Relaxed structures: P4/nmm Ta2Se(001) on Pm-3m YPd3(100)

8 cells of Ta2Se(001) on 5 of YPd3(100), with [1-10] along [012]; the film is strained by −4.1% and −4.1% in the plane and +4.8% along its normal. The learned potential PET-MAD placed the film on the substrate, for up to three pairs of terminations. DFT then relaxed up to 6 Å on each side of the interface, with the rest of the substrate held and the rest of the film rigid, and the same atoms of each slab alone.

The interface (45 Pd, 32 Se, 64 Ta and 15 Y atoms), relaxed in r2SCAN+rVV10:
156
Lattice="4.083 8.1659 0 -8.1659 4.083 0 0 0 44.8" pbc="T T F"
Y 0 0.004 7.194
Y -4.083 4.087 7.194
Y 0 4.087 7.194
Y -4.083 8.169 7.194
Y 0 8.17 7.194
Pd -2.044 2.042 7.434
Pd -6.127 6.125 7.434
Pd -2.044 6.125 7.434
Pd 2.039 6.125 7.434
Pd -2.044 10.208 7.434
Pd -4.084 2.042 9.279
Pd -0.001 2.042 9.279
Pd -6.126 4.084 9.28
Pd -2.043 4.084 9.28
Pd 2.04 4.084 9.28
Pd -4.084 6.125 9.279
Pd -0.001 6.125 9.279
Pd -2.043 8.167 9.28
Pd 2.04 8.167 9.28
Pd -4.084 10.208 9.279
Pd -2.043 2.043 11.343
Y -4.086 4.083 11.349
Y -0.003 4.083 11.349
Pd -6.126 6.126 11.343
Pd -2.043 6.126 11.343
Pd 2.04 6.126 11.343
Y -4.086 8.166 11.349
Y -0.003 8.166 11.349
Y 4.08 8.166 11.349
Pd -2.043 10.209 11.343
Pd -4.083 2.046 13.363
Pd -0.004 2.038 13.363
Pd -6.126 4.084 13.372
Pd -2.04 4.082 13.363
Pd 2.044 4.086 13.362
Pd -4.086 6.129 13.362
Pd -0.002 6.125 13.372
Pd -2.048 8.165 13.362
Pd 2.036 8.169 13.363
Pd -4.083 10.204 13.362
Pd -2.043 2.042 15.41
Y -4.061 4.099 15.386
Y 0.014 4.061 15.386
Pd -6.129 6.132 15.398
Pd -2.05 6.123 15.398
Pd 2.046 6.128 15.4
Y 4.059 8.15 15.385
Y -4.086 8.167 15.412
Y -0.018 8.19 15.386
Pd -2.04 10.201 15.4
Pd -6.128 4.085 17.287
Pd -0.001 6.124 17.287
Pd -0.005 2.019 17.424
Pd -4.085 2.068 17.433
Pd -2.019 4.083 17.428
Pd -4.139 6.119 17.449
Pd -2.037 8.11 17.444
Pd 2.015 8.169 17.429
Pd -4.03 10.213 17.449
Pd 2.035 4.137 17.454
Se -2.065 2.026 19.353
Se 1.018 3.034 19.614
Se -3.072 5.108 19.615
Se 3.028 7.107 19.612
Se -4.108 8.149 19.636
Se -1.065 9.183 19.613
Se -6.147 4.066 19.721
Se -0.023 6.108 19.721
Ta -0.074 1.027 20.922
Ta -4.055 3.021 20.92
Ta -1.066 4.016 20.922
Ta 1.022 8.201 20.921
Ta 2.011 5.077 20.959
Ta -5.116 6.1 20.959
Ta -2.057 7.14 20.96
Ta -3.096 10.198 20.959
Ta -2.064 2.025 22.697
Ta 0.99 3.041 22.666
Ta -6.147 4.066 22.667
Ta -3.08 5.08 22.666
Ta -0.023 6.108 22.667
Ta 3.034 7.137 22.666
Ta -4.106 8.15 22.661
Ta -1.036 9.176 22.666
Ta -0.023 1.005 24.274
Ta -4.106 3.046 24.274
Ta -1.044 4.067 24.274
Ta 2.019 5.088 24.274
Ta -5.127 6.108 24.274
Ta -2.064 7.129 24.274
Ta 0.998 8.15 24.274
Ta -3.085 10.191 24.274
Ta -2.065 2.026 25.965
Ta 0.998 3.047 25.965
Ta -6.148 4.068 25.965
Ta -3.085 5.089 25.965
Ta -0.023 6.109 25.965
Ta 3.039 7.13 25.965
Ta -4.106 8.151 25.965
Ta -1.044 9.172 25.965
Se -0.023 1.005 27.282
Se -4.106 3.047 27.282
Se -1.043 4.068 27.282
Se 2.019 5.088 27.282
Se -5.126 6.109 27.282
Se -2.064 7.13 27.282
Se 0.998 8.15 27.282
Se -3.085 10.192 27.282
Se -2.065 2.026 30.157
Se 0.998 3.046 30.157
Se -6.148 4.067 30.157
Se -3.085 5.088 30.157
Se -0.023 6.109 30.157
Se 3.039 7.129 30.157
Se -4.106 8.15 30.157
Se -1.044 9.171 30.157
Ta -0.023 1.004 31.471
Ta -4.106 3.045 31.471
Ta -1.044 4.066 31.471
Ta 2.018 5.087 31.471
Ta -5.127 6.108 31.471
Ta -2.065 7.128 31.471
Ta 0.997 8.149 31.471
Ta -3.086 10.191 31.471
Ta -2.064 2.025 33.162
Ta 0.998 3.046 33.162
Ta -6.147 4.066 33.162
Ta -3.084 5.087 33.162
Ta -0.022 6.108 33.162
Ta 3.04 7.128 33.162
Ta -4.105 8.149 33.162
Ta -1.043 9.17 33.162
Ta -0.023 1.004 34.734
Ta -4.106 3.045 34.734
Ta -1.044 4.066 34.734
Ta 2.019 5.087 34.734
Ta -5.127 6.107 34.734
Ta -2.064 7.128 34.734
Ta 0.998 8.149 34.734
Ta -3.085 10.191 34.734
Ta -2.066 2.025 36.403
Ta 0.996 3.046 36.403
Ta -6.149 4.066 36.403
Ta -3.087 5.087 36.403
Ta -0.024 6.108 36.403
Ta 3.038 7.129 36.403
Ta -4.107 8.149 36.403
Ta -1.045 9.17 36.403
Se -0.025 1.006 37.7
Se -4.108 3.048 37.7
Se -1.046 4.069 37.7
Se 2.017 5.089 37.7
Se -5.128 6.11 37.7
Se -2.066 7.131 37.7
Se 0.996 8.152 37.7
Se -3.087 10.193 37.7

The strained slab of P4/nmm Ta2Se(001) alone (32 Se and 64 Ta atoms), relaxed in r2SCAN+rVV10:
96
Lattice="4.083 8.1659 0 -8.1659 4.083 0 0 0 32" pbc="T T F"
Se -2.063 2.023 6.974
Se 1 3.043 6.974
Se -6.146 4.064 6.974
Se -3.083 5.085 6.974
Se -0.021 6.106 6.974
Se 3.041 7.126 6.974
Se -4.104 8.147 6.974
Se -1.042 9.168 6.974
Ta -0.021 1.002 8.294
Ta -4.104 3.043 8.294
Ta -1.042 4.064 8.294
Ta 2.02 5.085 8.294
Ta -5.125 6.106 8.294
Ta -2.063 7.126 8.294
Ta 1 8.147 8.294
Ta -3.083 10.189 8.294
Ta -2.062 2.023 9.953
Ta 1 3.043 9.953
Ta -6.146 4.064 9.953
Ta -3.083 5.085 9.953
Ta -0.021 6.106 9.953
Ta 3.041 7.126 9.953
Ta -4.104 8.147 9.953
Ta -1.042 9.168 9.953
Ta -0.021 1.002 11.556
Ta -4.104 3.043 11.556
Ta -1.042 4.064 11.556
Ta 2.021 5.085 11.556
Ta -5.125 6.106 11.556
Ta -2.062 7.126 11.556
Ta 1 8.147 11.556
Ta -3.083 10.189 11.556
Ta -2.063 2.024 13.248
Ta 1 3.044 13.248
Ta -6.146 4.065 13.248
Ta -3.083 5.086 13.248
Ta -0.021 6.107 13.248
Ta 3.041 7.127 13.248
Ta -4.104 8.148 13.248
Ta -1.042 9.169 13.248
Se -0.021 1.002 14.564
Se -4.104 3.044 14.564
Se -1.041 4.065 14.564
Se 2.021 5.085 14.564
Se -5.124 6.106 14.564
Se -2.062 7.127 14.564
Se 1 8.148 14.564
Se -3.083 10.189 14.564
Se -2.063 2.023 17.44
Se 1 3.044 17.44
Se -6.146 4.064 17.44
Se -3.083 5.085 17.44
Se -0.021 6.106 17.44
Se 3.041 7.126 17.44
Se -4.104 8.147 17.44
Se -1.042 9.168 17.44
Ta -0.021 1.001 18.754
Ta -4.104 3.042 18.754
Ta -1.042 4.063 18.754
Ta 2.02 5.084 18.754
Ta -5.125 6.105 18.754
Ta -2.063 7.125 18.754
Ta 0.999 8.146 18.754
Ta -3.084 10.188 18.754
Ta -2.062 2.022 20.445
Ta 1 3.043 20.445
Ta -6.145 4.063 20.445
Ta -3.083 5.084 20.445
Ta -0.02 6.105 20.445
Ta 3.042 7.126 20.445
Ta -4.103 8.146 20.445
Ta -1.041 9.167 20.445
Ta -0.021 1.001 22.016
Ta -4.104 3.042 22.016
Ta -1.042 4.063 22.016
Ta 2.021 5.084 22.016
Ta -5.125 6.105 22.016
Ta -2.062 7.126 22.016
Ta 1 8.146 22.016
Ta -3.083 10.188 22.016
Ta -2.064 2.022 23.685
Ta 0.998 3.043 23.685
Ta -6.147 4.064 23.685
Ta -3.084 5.084 23.685
Ta -0.022 6.105 23.685
Ta 3.04 7.126 23.685
Ta -4.105 8.146 23.685
Ta -1.043 9.167 23.685
Se -0.023 1.004 24.982
Se -4.106 3.045 24.982
Se -1.044 4.066 24.982
Se 2.019 5.087 24.982
Se -5.127 6.107 24.982
Se -2.064 7.128 24.982
Se 0.998 8.149 24.982
Se -3.085 10.19 24.982

The interface (45 Pd, 32 Se, 64 Ta and 15 Y atoms), relaxed in r2SCAN+rVV10:
156
Lattice="4.083 8.1659 0 -8.1659 4.083 0 0 0 44.8" pbc="T T F"
Pd -4.085 2.044 7.094
Pd -0.002 2.044 7.094
Pd -6.126 4.086 7.094
Pd -2.043 4.086 7.094
Pd 2.039 4.086 7.094
Pd -4.085 6.127 7.094
Pd -0.002 6.127 7.094
Pd -2.043 8.169 7.094
Pd 2.039 8.169 7.094
Pd -4.085 10.21 7.094
Y 0 0.003 9.038
Y -4.082 4.086 9.038
Y 0 4.086 9.038
Y -4.082 8.169 9.038
Y 0 8.169 9.038
Pd -2.042 2.045 9.072
Pd -6.125 6.128 9.072
Pd -2.042 6.128 9.072
Pd 2.041 6.128 9.072
Pd -2.042 10.211 9.072
Pd -4.083 2.043 11.105
Pd 0 2.043 11.105
Pd -6.125 4.083 11.105
Pd -2.042 4.083 11.105
Pd 2.04 4.083 11.105
Pd -4.083 6.126 11.105
Pd 0 6.126 11.105
Pd -2.042 8.166 11.105
Pd 2.04 8.166 11.105
Pd -4.083 10.209 11.105
Y -0.003 0.004 13.102
Pd -2.041 2.043 13.136
Y -4.08 4.083 13.102
Y -0.001 4.082 13.102
Pd -6.123 6.123 13.126
Pd -2.037 6.126 13.126
Pd 2.039 6.126 13.126
Y -4.082 8.168 13.09
Y 0.003 8.171 13.102
Pd -2.041 10.213 13.126
Pd -4.099 2.049 15.178
Pd 0.02 2.038 15.179
Pd -6.123 4.087 15.175
Pd -2.034 4.103 15.178
Pd -4.068 6.136 15.159
Pd 0.002 6.127 15.175
Pd -6.113 8.155 15.159
Pd -2.048 8.182 15.16
Pd 2.038 8.151 15.179
Pd -4.094 10.202 15.16
Pd -2.039 2.045 17.039
Pd -6.112 6.119 17.071
Pd -2.029 6.136 17.07
Pd 2.035 6.117 17.069
Pd -2.047 10.221 17.068
Y -4.061 4.101 17.193
Y 0.017 4.064 17.193
Y -4.077 8.17 17.238
Y -0.01 8.189 17.198
Y 4.064 8.156 17.198
Se 2.055 5.191 19.478
Se -5.15 6.131 19.476
Se -2.009 7.093 19.474
Se -2.968 10.234 19.477
Se 0.015 1.071 19.906
Se -4.044 3.049 19.909
Se -1.026 4.09 19.91
Se 1.079 8.198 19.903
Ta -4.057 8.184 20.888
Ta 1.173 3.128 21.069
Ta -6.099 4.101 21.122
Ta -3.084 5.25 21.069
Ta 0.027 6.145 21.122
Ta 3.135 7.038 21.068
Ta -1.121 9.157 21.068
Ta -2.014 2.059 21.212
Ta 0.038 1.027 22.81
Ta -4.067 3.093 22.809
Ta -0.982 4.113 22.809
Ta 2.088 5.112 22.823
Ta -5.066 6.163 22.823
Ta -2.035 7.176 22.823
Ta 1.035 8.174 22.809
Ta -3.047 10.206 22.823
Ta -2.015 2.061 24.418
Ta 1.048 3.081 24.418
Ta -6.098 4.102 24.418
Ta -3.035 5.123 24.418
Ta 0.027 6.144 24.418
Ta 3.089 7.164 24.418
Ta -4.056 8.185 24.418
Ta -0.994 9.206 24.418
Ta 0.026 1.041 26.11
Ta -4.056 3.082 26.11
Ta -0.994 4.103 26.11
Ta 2.068 5.124 26.11
Ta -5.077 6.145 26.11
Ta -2.015 7.165 26.11
Ta 1.047 8.186 26.11
Ta -3.036 10.228 26.11
Se -2.014 2.061 27.426
Se 1.048 3.082 27.426
Se -6.097 4.103 27.426
Se -3.035 5.123 27.426
Se 0.027 6.144 27.426
Se 3.089 7.165 27.426
Se -4.056 8.186 27.426
Se -0.994 9.206 27.426
Se 0.026 1.04 30.302
Se -4.056 3.081 30.302
Se -0.994 4.102 30.302
Se 2.068 5.123 30.302
Se -5.077 6.144 30.302
Se -2.015 7.164 30.302
Se 1.047 8.185 30.302
Se -3.036 10.227 30.302
Ta -2.015 2.06 31.616
Ta 1.047 3.081 31.616
Ta -6.098 4.101 31.616
Ta -3.036 5.122 31.616
Ta 0.026 6.143 31.616
Ta 3.088 7.164 31.616
Ta -4.057 8.184 31.616
Ta -0.995 9.205 31.616
Ta 0.027 1.039 33.306
Ta -4.056 3.081 33.306
Ta -0.993 4.101 33.306
Ta 2.069 5.122 33.306
Ta -5.076 6.143 33.306
Ta -2.014 7.164 33.306
Ta 1.048 8.184 33.306
Ta -3.035 10.226 33.306
Ta -2.015 2.06 34.878
Ta 1.048 3.081 34.878
Ta -6.098 4.101 34.878
Ta -3.035 5.122 34.878
Ta 0.027 6.143 34.878
Ta 3.089 7.164 34.878
Ta -4.056 8.184 34.878
Ta -0.994 9.205 34.878
Ta 0.025 1.039 36.547
Ta -4.058 3.081 36.547
Ta -0.995 4.101 36.547
Ta 2.067 5.122 36.547
Ta -5.078 6.143 36.547
Ta -2.016 7.164 36.547
Ta 1.046 8.184 36.547
Ta -3.037 10.226 36.547
Se -2.017 2.062 37.844
Se 1.046 3.083 37.844
Se -6.1 4.104 37.844
Se -3.037 5.125 37.844
Se 0.025 6.145 37.844
Se 3.087 7.166 37.844
Se -4.058 8.187 37.844
Se -0.996 9.207 37.844
